Relaxed crystal structures

Pr3Co13B2 (P6/mmm), relaxed in r2SCAN:
{"group": "P6/mmm", "cell": {"a": 5.13, "c": 10.596}, "sites": [["Pr", "1a", 0, 0, 0], ["Pr", "2e", 0, 0, 0.3218], ["Co", "3g", 0.5, 0, 0.5], ["Co", "4h", "1/3", "2/3", 0.3219], ["Co", "6i", 0.5, 0, 0.1363], ["B", "2c", "1/3", "2/3", 0]]}

Dy2Co5B4 (Fmmm), relaxed in r2SCAN:
{"group": "Fmmm", "cell": {"a": 5.027, "b": 9.177, "c": 10.592}, "sites": [["Dy", "8i", 0, 0, 0.3567], ["Co", "4a", 0, 0, 0], ["Co", "8e", 0.25, 0.25, 0], ["Co", "8f", 0.25, 0.25, 0.25], ["B", "16m", 0, 0.1588, 0.1305]]}
